Computed properties of RuIrNi4Al2C (P4mm)

This crystal was modelled from Ir2Ni4In2C (P4/mmm; itself a constructed crystal) by replacing In by Al, then making a 1 + 1 superlattice of Ir and Ru (001) planes (on the ordered crystal's own axes).

Method
r2SCAN: meta-GGA DFT (VASP), gave the structure
PET-OMat-S: machine-learned potential, relaxed for itself
SCAN+rVV10: meta-GGA DFT (VASP), relaxed for itself

Computing times, on virtual CPUs of a shared Intel Xeon server
Method | k-points | One run
r2SCAN (VASP) | 8×8×4 | 3.8 min on 2 CPUs
TPSS (VASP) | 8×8×4 | 8.1 min on 1 CPU
SCAN+rVV10 (VASP) | 8×8×4 | 2.9 min on 6 CPUs
HSE06 (VASP) | 8×8×4 | 15 min on 16 CPUs
PET-OMat-S | n/a | under 1 s on 1 CPU
One run is the wall time to compute the 9-atom cell from scratch, at fixed geometry with those k-points, plus any analysis of its bands, orbitals and charges, which differs between methods. HSE06 (VASP) takes its exact exchange from every second k-point along each axis.

A machine-learned potential finds that this structure, once disturbed, distorts and gains at least 18 meV per atom. The properties listed below are for a state with no moment on Ni. The formation energy's elemental references include diamond-cubic C. Optical values are for the mean permittivity over polarisations, from direct transitions, broadened by 0.1 eV or more, and lack excitons, local fields and phonons. They have a k-mesh of their own (14×14×6), which can leave them a few per cent off. Free electrons have Gaussian fillings of 0.2 eV here, and an assumed damping of 0.1 eV. In tests on known metals, the reflectance of orange or red light was typically 5 points off, but up to 30 in coloured ones such as copper and gold. In tests on known crystals, the index and extinction at 193 nm were typically 0.1 off, and at times 0.6. SCAN+rVV10 is the meta-GGA SCAN with nonlocal correlation for dispersion forces.

Structure
The crystal is tetragonal, P4mm (No. 99), with a = 3.741 Å, c = 7.479 Å. Its sites are C 1a (0, 0, 0.007); Ni 2c (0, 1/2, 0.499), 2c (0, 1/2, 0.997); Al 1b (1/2, 1/2, 0.271), 1b (1/2, 1/2, 0.727); Ru 1a (0, 0, 0.262); Ir 1a (0, 0, 0.740).

Properties
Property | r2SCAN | PET-OMat-S | SCAN+rVV10
Formation energy (eV/atom) | −0.340 | −0.320 | −0.368
Volume per atom (Å³) | 11.63 | 11.84 | 11.36
Reflectance at 589 nm (%) | 57.2 | n/a | 57.9
Refractive index at 589 nm | 2.63 | n/a | 2.64
Extinction coefficient at 193 nm | 1.79 | n/a | 1.63
Bulk modulus (GPa) | n/a | 197 | n/a

It has no band gap in r2SCAN. It has none in HSE06 either.

Stability
At 0 K, PET-OMat-S finds it unstable, with imaginary vibration in a supercell of 36 atoms (down to 50i cm⁻¹).